Relaxed structures from a DFT study of gaseous Hf(SiH3)(OMe)3; name: trimethoxo(silyl)hafnium

They can include metastable forms and fragments. An ion may have rearranged or come apart. Learned potentials proposed many of the starting structures.

The neutral form of Hf(SiH3)(OMe)3 (3 C, 12 H, 1 Hf, 3 O and 1 Si atoms, singlet), relaxed in ωB97X-D3(BJ):
20
pbc="F F F"
Hf -0.047 -0.014 0.056
Si -1.814 -0.449 2.091
H -1.45 0.266 3.355
H -3.208 -0.004 1.771
H -1.938 -1.892 2.473
C -1.155 -1.712 -2.564
O -0.739 -1.017 -1.424
H -1.18 -1.043 -3.442
H -0.47 -2.549 -2.782
H -2.167 -2.122 -2.411
C 2.904 -1.11 1.089
O 1.631 -0.673 0.712
H 3.604 -0.26 1.162
H 3.304 -1.829 0.353
H 2.86 -1.608 2.072
C -0.024 3.249 -0.513
O -0.073 1.883 -0.22
H -0.351 3.438 -1.55
H -0.688 3.809 0.167
H 1.002 3.637 -0.394

The cation of Hf(SiH3)(OMe)3 (3 C, 12 H, 1 Hf, 3 O and 1 Si atoms, charge +1, doublet), relaxed in ωB97X-D3(BJ):
20
pbc="F F F"
Hf 0.01 0.004 -0.002
Si -0.973 -0.9 2.679
H -0.166 -0.052 3.582
H -2.406 -0.561 2.546
H -0.617 -2.334 2.612
C -1.716 -1.799 -2.16
O -1.034 -1.078 -1.148
H -0.992 -2.356 -2.774
H -2.416 -2.508 -1.694
H -2.28 -1.102 -2.799
C 3.246 -0.64 -0.041
O 1.853 -0.411 0.078
H 3.776 0.319 -0.139
H 3.448 -1.264 -0.924
H 3.607 -1.162 0.859
C -0.678 3.229 -0.144
O -0.426 1.844 0.022
H 0.269 3.764 -0.308
H -1.342 3.386 -1.007
H -1.163 3.621 0.762

The anion of Hf(SiH3)(OMe)3 (3 C, 12 H, 1 Hf, 3 O and 1 Si atoms, charge -1, doublet), relaxed in ωB97X-D3(BJ):
20
pbc="F F F"
Hf 0.014 -0.114 0.474
Si 1.348 1.187 -1.6
H 2.752 0.719 -1.927
H 1.556 2.683 -1.469
H 0.724 1.133 -2.995
C 0.663 -2.467 -1.659
O 0.353 -1.83 -0.467
H 1.269 -3.378 -1.477
H -0.252 -2.785 -2.201
H 1.239 -1.811 -2.341
C -2.106 2.093 -0.594
O -1.485 1.166 0.23
H -2.947 1.638 -1.158
H -1.405 2.523 -1.336
H -2.525 2.933 -0.003
C 0.168 -0.74 3.735
O -0.095 -0.624 2.385
H 0.189 -1.803 4.055
H -0.605 -0.228 4.346
H 1.147 -0.295 4.004

The neutral form of Hf(SiH3)(OMe)2 (2 C, 9 H, 1 Hf, 2 O and 1 Si atoms, doublet), relaxed in ωB97X-D3(BJ):
15
pbc="F F F"
Hf -0.121 0.194 -0.132
Si -2.633 1.171 -0.769
H -3.452 0.229 -1.596
H -2.584 2.446 -1.556
H -3.474 1.48 0.431
C 1.232 -2.175 -2.008
O 0.598 -1.153 -1.288
H 0.608 -3.084 -2.013
H 2.208 -2.423 -1.558
H 1.398 -1.86 -3.052
C 1.268 1.044 2.75
O 0.618 0.759 1.542
H 2.212 0.48 2.83
H 0.624 0.772 3.604
H 1.497 2.121 2.816

The cation of Hf(SiH3)(OMe)2 (2 C, 9 H, 1 Hf, 2 O and 1 Si atoms, charge +1, singlet), relaxed in ωB97X-D3(BJ):
15
pbc="F F F"
Hf 0.312 1.044 -0.834
Si -2.356 0.839 -0.601
H -2.976 0.563 -1.924
H -2.923 2.082 -0.015
H -2.579 -0.307 0.318
C 1.02 -2.029 -1.647
O 0.708 -0.647 -1.474
H 0.082 -2.597 -1.713
H 1.614 -2.381 -0.792
H 1.593 -2.148 -2.577
C 1.119 1.106 2.319
O 0.771 1.264 0.945
H 1.812 0.26 2.427
H 0.204 0.919 2.898
H 1.598 2.031 2.67

The anion of Hf(SiH3)(OMe)2 (2 C, 9 H, 1 Hf, 2 O and 1 Si atoms, charge -1, singlet), relaxed in ωB97X-D3(BJ):
15
pbc="F F F"
Hf -0.07 0.044 -0.032
Si -2.325 1.034 -1.425
H -3.427 0.031 -1.687
H -2.066 1.602 -2.804
H -3.081 2.16 -0.756
C 1.189 -2.787 -1.187
O 0.533 -1.617 -0.843
H 0.684 -3.29 -2.035
H 1.213 -3.5 -0.34
H 2.236 -2.587 -1.492
C 1.039 1.797 2.549
O 0.466 1.176 1.453
H 2.086 2.095 2.342
H 1.045 1.13 3.433
H 0.478 2.712 2.824
